Relaxed surfaces of Ta16CuGa7C4 (R3m)

Miller indices refer to the conventional cell with roughly a = 8.4 Å, c = 20.5 Å. A slab's termination, or an adsorbate's site, needn't be the most stable one. Unless it was free, the lattice is the bulk crystal's, which may come from another functional.

A (10-11) slab (8 C, 2 Cu, 14 Ga and 32 Ta atoms), relaxed in r2SCAN with the first 21 atoms held:
56
Lattice="8.3631 0 0 -4.1567 7.2569 0 0 0 27.1028" pbc="T T F"
Ta -0.48 2.108 11.888
Ta 4.706 2.12 11.885
Ta 2.138 6.626 11.888
Ta 2.102 3.629 12.131
C -2.055 3.624 12.322
C -4.121 7.236 12.32
C 0.041 7.239 12.322
Ta 2.114 0.667 12.808
Ta -0.417 5.089 12.751
Ta 4.678 5.091 12.808
Ga 0.664 2.768 14.295
Ga 3.566 2.781 14.304
Ga 2.135 5.305 14.295
Ta 4.706 0.279 14.484
Ta 7.883 0.278 14.472
Ta 6.303 3.035 14.484
Ga -2.034 6.026 14.566
Ta 2.102 1.012 15.827
C 6.308 1.191 15.757
Ta -0.098 4.904 15.808
Ta 4.373 4.93 15.827
Ga 2.112 3.624 7.218
Ga 4.821 0.35 7.477
Ga 7.759 0.35 7.492
Ga 6.299 2.9 7.477
Ta 2.104 0.603 7.835
Ta -0.484 5.128 7.79
Ta 4.729 5.132 7.835
Ta 3.987 2.537 8.769
Ta 0.239 2.558 8.794
Ta 2.105 5.778 8.794
C -2.036 6.027 8.973
Ga 6.296 1.198 9.752
Ta -1.996 4.201 10.213
Ta -0.431 6.9 10.213
Ta -3.637 6.956 10.203
Ga 2.128 1.732 10.403
Cu 0.574 4.515 10.394
Ga 3.761 4.549 10.403
Ga 2.135 3.61 16.761
Ta -0.423 2.097 16.968
Ta 4.681 2.134 16.963
Ta 2.176 6.582 16.968
Cu -3.457 6.851 17.395
Ga -2.048 4.271 17.462
Ga -0.517 6.912 17.462
Ta 2.14 1.704 18.741
Ta 0.452 4.586 18.713
Ta 3.792 4.553 18.741
C 0.074 2.412 19.227
C 4.228 2.397 19.242
C 2.15 5.994 19.227
Ta 7.774 0.341 19.435
Ta -2.042 6.031 19.531
Ta 4.849 0.33 19.585
Ta 6.33 2.885 19.585

A (10-11) slab (8 C, 2 Cu, 14 Ga and 32 Ta atoms), relaxed in r2SCAN with the first 21 atoms held:
56
Lattice="8.3631 0 0 -4.1567 7.2569 0 0 0 27.1392" pbc="T T F"
C 2.102 3.629 11.322
Ta 4.323 0.111 11.391
Ta 8.216 0.085 11.373
Ta 6.258 3.45 11.391
Ga -2.072 6.048 12.253
Ta 0.472 4.574 12.545
Ta 2.143 1.765 12.562
Ta 3.74 4.52 12.562
Cu 4.678 2.136 12.825
Ga -0.416 2.163 12.844
Ga 2.123 6.543 12.844
Ta -2.068 4.217 14.298
Ta -3.657 6.967 14.295
Ta -0.48 6.956 14.298
Ta 6.258 1.22 14.541
C 2.102 1.214 14.733
C 0.036 4.827 14.731
C 4.197 4.83 14.733
Ta 0.472 2.682 15.218
Ta 3.74 2.68 15.161
Ta 2.114 5.515 15.218
Ta 2.096 1.917 7.61
Ta 0.625 4.485 7.626
Ta 3.585 4.486 7.61
Ta -2.071 6.048 7.563
C -0.022 2.403 7.843
C 4.221 2.401 7.821
C 2.11 6.082 7.843
Ta 4.541 0.207 8.327
Ta 8 0.21 8.337
Ta 6.284 3.214 8.327
Ga 2.091 0.447 9.823
Ga -0.658 5.229 9.84
Ga 4.858 5.22 9.823
Ga 6.263 1.217 10.017
Ta 0.488 2.708 10.097
Ta 3.686 2.711 10.065
Ta 2.099 5.488 10.097
Ga 4.838 0.38 16.716
Ga 7.705 0.382 16.701
Ga 6.281 2.87 16.716
Ta -0.482 5.127 16.841
Ta 2.094 0.643 16.881
Ta 4.689 5.121 16.881
Ga 2.124 3.616 17.049
C -2.057 6.04 18.145
Ta 0.154 2.508 18.338
Ta 2.107 5.877 18.338
Ta 4.061 2.494 18.372
Ta -2.032 4.162 19.192
Ta -3.705 6.995 19.177
Ta -0.415 6.951 19.192
Ga 6.295 1.199 19.296
Ga 2.094 1.696 20.015
Cu 0.715 4.433 19.962
Ga 3.776 4.597 20.015

A (0001) slab (8 C, 2 Cu, 14 Ga and 32 Ta atoms), relaxed in r2SCAN with the first 21 atoms held:
56
Lattice="8.3879 0 0 -4.1939 7.2641 0 0 0 27.1169" pbc="T T F"
Ta 0 1.838 11.899
Ta -2.602 6.345 11.899
Ta 2.602 6.345 11.899
C 2.089 1.206 12.399
C 6.298 1.206 12.399
C 4.194 4.851 12.399
Ta 0 4.843 12.575
Ta 4.194 0.583 12.849
Ta 2.602 3.341 12.849
Ta 5.786 3.341 12.849
Ga 0 2.923 14.268
Ga -1.662 5.802 14.268
Ga 1.662 5.802 14.268
Ta 1.637 0.945 14.584
Ta 6.751 0.945 14.584
Ta 4.194 5.374 14.584
Ga 4.194 2.421 14.9
C 0 0 15.79
Ta -1.929 3.729 15.767
Ta 1.929 3.729 15.767
Ta 0 7.071 15.767
Ga 1.59 0.918 7.344
Ga 6.798 0.918 7.344
Ga 4.194 5.429 7.344
Ga 0 4.843 7.683
Ta 4.194 0.547 7.952
Ta 2.571 3.358 7.952
Ta 5.817 3.358 7.952
Ta 0 2.393 8.86
Ta -2.122 6.068 8.86
Ta 2.122 6.068 8.86
C 4.194 2.421 9.004
Cu 0 0 9.887
Ta 2.607 1.505 10.279
Ta 5.781 1.505 10.279
Ta 4.194 4.254 10.279
Ga -1.472 3.993 10.474
Ga 1.472 3.993 10.474
Ga 0 6.543 10.474
Ta 0 1.838 17.031
Ta -2.602 6.345 17.031
Ta 2.602 6.345 17.031
Cu 0 4.843 17.053
Ga 2.761 1.594 17.292
Ga 5.627 1.594 17.292
Ga 4.194 4.076 17.292
Ta -1.703 3.86 18.748
Ta 1.703 3.86 18.748
Ta 0 6.809 18.748
C 0 2.442 19.246
C -2.079 6.043 19.246
C 2.079 6.043 19.246
Ta 1.486 0.858 19.506
Ta 6.902 0.858 19.506
Ta 4.194 2.421 19.537
Ta 4.194 5.549 19.506

A (11-20) slab (12 C, 3 Cu, 21 Ga and 48 Ta atoms), relaxed in r2SCAN with the first 28 atoms held:
84
Lattice="8.3631 0 0 -0.0496 11.8447 0 0 0 26.0159" pbc="T T F"
Ga 2.072 5.479 11.644
Ta 4.687 1.48 11.761
Ta 7.864 1.488 11.77
Ga 6.24 6.225 11.84
Ta 0.417 10.333 11.77
Ta 3.685 10.368 11.815
Ta 6.261 8.784 12.107
C 6.261 2.968 12.282
C 2.055 8.89 12.267
Ta 2.105 2.861 12.442
Ga 2.084 0.303 12.71
Ta 7.891 4.445 12.735
Ta 4.623 4.411 12.78
Ta 0.48 7.402 12.789
Ta 3.657 7.41 12.78
Ga 6.228 11.402 12.906
Ta 0.147 0.105 14.372
Ta 4.04 0.137 14.372
Ta 6.22 2.163 14.372
Cu 3.686 2.618 14.372
Ga 0.416 2.65 14.372
Ta 2.068 5.167 14.372
C 4.166 5.918 14.372
C 8.327 5.914 14.372
Ta 6.249 6.757 14.372
Ga 4.797 9.347 14.372
Ga 7.699 9.332 14.372
Ta 2.06 9.659 14.372
Ga 6.261 6.438 7.078
Ga 2.037 0.425 7.34
Ga 6.208 11.309 7.488
Ta 0.443 7.528 7.768
Ta 3.721 7.552 7.806
Ta 2.088 2.861 7.928
Ta 4.689 4.375 7.879
Ta 7.848 4.367 7.872
C 2.055 8.914 8.042
C 6.268 2.955 8.052
Ta 6.292 8.835 8.182
Ga 2.076 5.493 8.414
Ta 4.746 1.508 8.643
Ta 0.535 10.376 8.644
Ta 3.545 10.427 8.589
Ta 7.786 1.506 8.656
Ta 2.089 0.852 10.105
Ta 4.353 6.026 10.094
Ta 8.142 6.053 10.083
Ga 4.61 8.619 10.129
C 0.014 0.008 10.19
C 4.162 0.011 10.18
Ga 0.655 3.425 10.198
Ga 3.516 3.41 10.195
Ta 2.022 8.043 10.23
Cu 7.819 8.569 10.157
Ta 6.224 11.085 10.197
Ta 6.267 3.701 10.257
Ga 6.224 11.435 15.78
Ta 4.626 4.457 15.943
Ta 0.474 7.369 15.938
Ga 2.091 0.268 15.999
Ta 7.9 4.491 15.991
Ta 3.69 7.378 15.964
Ta 2.112 2.84 16.354
C 6.268 3.002 16.414
C 2.055 8.854 16.425
Ta 6.254 8.85 16.771
Ta 4.693 1.53 17.028
Ta 7.86 1.53 17.004
Ga 6.252 6.284 16.957
Ta 0.413 10.295 16.991
Ta 3.681 10.308 16.996
Ga 2.096 5.417 17.153
Ta 6.273 3.89 18.35
Ta 2.053 8.002 18.349
Ta 6.233 11.237 18.421
C -0.04 11.816 18.406
C 4.117 11.831 18.413
Ta 2.089 0.693 18.478
Ta 8.264 6.072 18.54
Ga 0.628 3.464 18.621
Ga 3.566 3.481 18.611
Ta 4.282 6.079 18.57
Cu 7.801 8.605 18.873
Ga 4.681 8.646 18.956

A (10-14) slab (12 C, 3 Cu, 21 Ga and 48 Ta atoms), relaxed in r2SCAN with the first 28 atoms held:
84
Lattice="8.3879 0 0 0 11.8448 0 0 0 26.0051" pbc="T T F"
Ga 0 9.264 11.632
Ta 2.602 1.42 11.764
Ta 5.786 1.42 11.764
Ta 1.637 4.377 11.804
Ta 6.751 4.377 11.804
Cu 4.194 8.472 11.772
Ta 4.194 5.99 12.116
C 0 5.844 12.246
C 4.194 11.77 12.266
Ta 0 0.034 12.405
Ga 0 2.578 12.684
Ta 2.602 10.261 12.717
Ta 5.786 10.261 12.717
Ta 1.583 7.33 12.768
Ta 6.805 7.33 12.768
Ga 4.194 3.352 12.912
Ga 1.662 0.224 14.342
Ga 6.726 0.224 14.342
Ta 0 5.088 14.347
Ta 4.194 8.007 14.304
C 2.105 8.811 14.349
C 6.283 8.811 14.349
Ta 4.194 0.756 14.353
Ta 1.929 2.782 14.374
Ta 6.458 2.782 14.374
Ga 2.728 5.401 14.351
Ga 5.66 5.401 14.351
Ta 0 9.58 14.358
Ga 4.194 8.349 7.202
Cu 0 2.571 7.418
Ga 4.194 3.428 7.472
Ta 1.628 7.187 7.827
Ta 6.76 7.187 7.827
Ta 0 0.164 7.926
Ta 2.579 10.435 7.863
Ta 5.809 10.435 7.863
C 0 5.765 7.985
C 4.194 11.81 8.009
Ta 4.194 5.904 8.17
Ga 0 9.302 8.418
Ta 1.531 4.31 8.591
Ta 6.857 4.31 8.591
Ta 2.705 1.405 8.665
Ta 5.683 1.405 8.665
Ta 0 2.077 10.068
Ga 2.557 6.153 10.144
Ga 5.831 6.153 10.144
Ta 2.328 8.747 10.085
Ta 6.06 8.747 10.085
C 2.089 2.888 10.188
C 6.299 2.888 10.188
Ta 4.194 3.695 10.195
Ta 0 6.693 10.209
Ta 4.194 11.083 10.226
Ga 1.426 11.346 10.182
Ga 6.962 11.346 10.182
Ga 4.194 3.284 15.746
Cu 0 2.589 15.909
Ta 1.612 7.354 15.934
Ta 6.776 7.354 15.934
Ta 2.557 10.232 15.96
Ta 5.831 10.232 15.96
Ta 0 0.084 16.351
C 0 5.868 16.415
C 4.194 11.699 16.38
Ta 4.194 5.857 16.741
Ta 1.61 4.386 16.928
Ta 6.778 4.386 16.928
Ga 4.194 8.416 16.913
Ta 2.625 1.326 16.986
Ta 5.763 1.326 16.986
Ga 0 9.326 17.135
C 2.09 2.863 18.335
C 6.298 2.863 18.335
Ta 0 6.785 18.309
Ta 4.194 10.829 18.327
Ta 0 2.167 18.356
Ta 4.194 3.472 18.371
Ta 2.225 8.674 18.547
Ta 6.163 8.674 18.547
Ga 1.473 11.237 18.584
Ga 6.914 11.237 18.584
Ga 2.53 6.07 18.856
Ga 5.858 6.07 18.856

A (20-25) slab (16 C, 4 Cu, 28 Ga and 64 Ta atoms), relaxed in r2SCAN with the first 43 atoms held:
112
Lattice="8.3879 0 0 -4.1939 18.2355 0 0 0 25.7748" pbc="T T F"
Ta -1.583 11.087 10.899
Ta 1.583 11.087 10.899
Ta 4.194 16.581 11.232
Ta 2.602 5.104 11.276
Ta 5.786 5.104 11.276
Ga -1.662 16.061 11.344
Ga 1.662 16.061 11.344
Ga 0 6.443 11.907
Ta 0 13.642 11.93
Ga 4.194 7.248 11.951
Ga 0 1.18 12.065
C 4.194 3.765 12.108
C -2.105 12.891 12.098
C 2.105 12.891 12.098
Ta 0 3.902 12.218
Ta 4.194 12.098 12.239
Cu 4.194 0.441 12.383
Ta 2.602 2.4 12.893
Ta 5.786 2.4 12.893
Ta 0 9.267 12.949
Ga 2.728 9.572 12.882
Ga 5.66 9.572 12.882
Ta 0 16.339 13.287
Ta -2.557 14.698 13.353
Ta 2.557 14.698 13.353
C 4.194 16.228 13.447
Ta 1.929 7.029 13.504
Ta 6.458 7.029 13.504
Ta -2.611 17.794 13.615
Ta 2.611 17.794 13.615
Ta 4.194 5.052 13.948
Ta -1.592 11.81 13.992
Ta 1.592 11.81 13.992
Ga 1.662 4.531 14.06
Ga 6.726 4.531 14.06
Ta 0 2.112 14.646
Ga 4.194 13.149 14.623
Ga 0 13.955 14.667
C 2.105 1.362 14.814
C 6.283 1.362 14.814
Ga 4.194 7.887 14.781
C 0 10.471 14.824
Ta 4.194 10.609 14.934
Ga -1.509 14.352 7.499
Ga 1.509 14.352 7.499
Ta 0 3.16 7.749
Ta 4.194 13.991 7.755
C 4.194 2.956 7.906
Ta 2.516 1.615 8.091
Ta 5.871 1.615 8.091
Ta -2.201 11.818 8.127
Ta 2.2 11.818 8.127
Ga 0 17.759 8.137
Ga 2.556 9.18 8.32
Ga 5.832 9.18 8.32
Ta 2.7 4.459 8.368
Ta 5.687 4.459 8.368
Ta 0 9.967 8.682
Ta -2.566 16.575 8.73
Ta 2.566 16.575 8.729
Ga 0 0.578 8.802
Ta 4.194 6.846 9.298
Ga 0 12.756 9.309
C 2.058 6.227 9.363
C 6.329 6.227 9.363
C 4.194 15.269 9.45
Ta 0 15.5 9.434
Ta 0 5.355 9.519
Cu 4.194 11.883 9.585
Ga 1.399 2.892 10.171
Ga 6.989 2.892 10.171
Ta -2.628 13.888 10.237
Ta 2.629 13.888 10.238
Ta 4.194 2.621 10.255
Ta 4.194 9.566 10.476
Ta 2.325 0.324 10.624
Ta 6.063 0.324 10.624
Ta -1.692 8.028 10.63
Ta 1.692 8.027 10.63
C 0 9.511 10.752
Ta 4.194 0.569 15.016
Cu 0 7.166 15.06
Ta -1.618 9.205 15.645
Ta 1.618 9.204 15.645
Ta 4.194 15.88 15.601
Ga -1.459 16.21 15.558
Ga 1.459 16.21 15.558
Ta 2.671 3.125 16.048
Ta 5.717 3.125 16.048
Ta 0 4.791 16.157
Ta 2.591 6.198 16.237
Ta 5.796 6.198 16.236
C 4.194 4.702 16.259
Ta -2.222 13.572 16.28
Ta 2.222 13.571 16.28
Ta 0 11.776 16.521
Ta 1.528 0.198 16.636
Ta 6.86 0.198 16.636
Ga 0 2.486 17.327
Ta 4.194 8.732 17.281
C 2.142 7.956 17.364
C 6.246 7.956 17.364
Ga 2.805 11.184 17.423
Ga 5.584 11.184 17.423
Ta 0 7.462 17.48
Ga 4.194 1.484 17.626
C 4.194 17.135 17.563
Ta 0 17.191 17.632
Ga 0 14.469 17.685
Cu 4.194 13.406 17.962
Ta -2.588 15.807 17.989
Ta 2.588 15.807 17.989

A (01-15) slab (12 C, 3 Cu, 21 Ga and 48 Ta atoms), relaxed in r2SCAN with the first 31 atoms held:
84
Lattice="8.3879 0 0 4.1939 13.8948 0 0 0 26.5836" pbc="T T F"
Ta 2.611 3.609 11.776
Ta 5.777 3.609 11.776
Ga 8.388 13.014 11.811
Ta 1.929 0.684 11.925
Ta 6.458 0.684 11.925
C 4.194 7.575 12.004
Ta 8.388 7.654 12.162
Ta 5.831 11.573 12.26
Ta 10.945 11.573 12.26
Cu 8.388 2.218 12.379
Ga 4.194 1.751 13.034
Ta 8.388 4.705 13.047
Ta 2.602 6.48 13.137
Ta 5.786 6.48 13.137
Ga 6.726 9.321 13.166
Ga 10.05 9.321 13.166
Ta 4.194 9.102 13.652
C 2.089 4.399 13.793
C 6.298 4.399 13.793
Ta 8.388 11.162 13.85
C 4.194 11.341 13.775
Ta 4.194 13.563 13.995
Ga 6.922 13.433 14.28
Ga 9.854 13.433 14.28
Ta 1.592 2.302 14.401
Ta 6.796 2.302 14.401
Ta 4.194 4.076 14.491
Ga 8.388 6.813 14.579
Ta 5.777 11.174 15.341
Ta 10.999 11.174 15.341
Ga 4.194 6.685 15.376
Ga 4.194 5.675 7.443
Ga 8.388 5.288 8.238
Ta 2.16 7.057 8.37
Ta 6.228 7.057 8.37
Ta 6.858 10.111 8.43
Ta 9.918 10.111 8.43
Ta 4.194 13.346 8.359
Cu 4.194 8.521 8.498
Ta 2.553 4.09 8.888
Ta 5.835 4.09 8.888
Ga 1.77 1.468 9.004
Ga 6.618 1.468 9.004
Ga 8.388 8.12 9.491
Ta 4.194 10.883 9.639
Ta 6.665 12.737 9.623
Ta 10.111 12.737 9.623
Ta 8.388 3.374 10.144
Ta 4.194 1.508 10.209
C 4.194 3.732 10.228
C 6.299 10.671 10.331
C 10.477 10.671 10.331
Ta 4.194 5.988 10.461
Ga 6.988 5.813 10.739
Ga 9.787 5.813 10.739
Ta 2.597 8.553 10.803
Ta 5.791 8.553 10.803
Ga 4.194 13.188 10.92
Ta 8.388 10.361 11.065
Ta 6.443 8.281 15.515
Ta 10.333 8.281 15.515
C 8.388 1.261 15.553
Ta 4.194 1.309 15.806
Ta 1.757 5.161 15.867
Ta 6.631 5.161 15.867
Cu 8.388 9.912 16.09
Ta 1.536 0.138 16.624
Ta 6.852 0.138 16.624
Ta 8.388 12.448 16.571
Ga 4.194 9.269 16.676
Ta 8.388 3.024 16.839
C 8.388 5.126 17.036
Ga 2.513 2.689 17.173
Ga 5.875 2.689 17.173
Ta 4.194 4.697 17.293
Ta 8.388 7.36 17.347
C 6.333 12.052 17.395
C 10.443 12.052 17.395
Ta 4.194 11.872 17.732
Ga 2.792 7.004 17.786
Ga 5.596 7.004 17.786
Ta 6.564 9.944 17.929
Ta 10.212 9.944 17.929
C 8.388 9.238 18.448
